Relaxed surfaces of MnTe4Cu4 (P-3m1)

Miller indices refer to the conventional cell with roughly a = 4.1 Å, c = 14.0 Å. A slab's termination, or an adsorbate's site, needn't be the most stable one. Unless it was free, the lattice is the bulk crystal's, which may come from another functional.

A (0001) slab (8 Cu, 2 Mn and 8 Te atoms), relaxed in r2SCAN:
18
Lattice="4.026 0 0 -2.013 3.4866 0 0 0 40.0624" pbc="T T F"
Te 0 2.324 7.128
Cu 2.013 1.162 8.271
Cu 0 2.324 9.63
Te 2.013 1.162 10.968
Mn 0 0 12.668
Te 0 2.324 14.369
Cu 2.013 1.162 15.705
Cu 0 2.324 17.064
Te 2.013 1.162 18.211
Te 0 2.324 21.852
Cu 2.013 1.162 22.999
Cu 0 2.324 24.357
Te 2.013 1.162 25.694
Mn 0 0 27.394
Te 0 2.324 29.094
Cu 2.013 1.162 30.432
Cu 0 2.324 31.792
Te 2.013 1.162 32.934
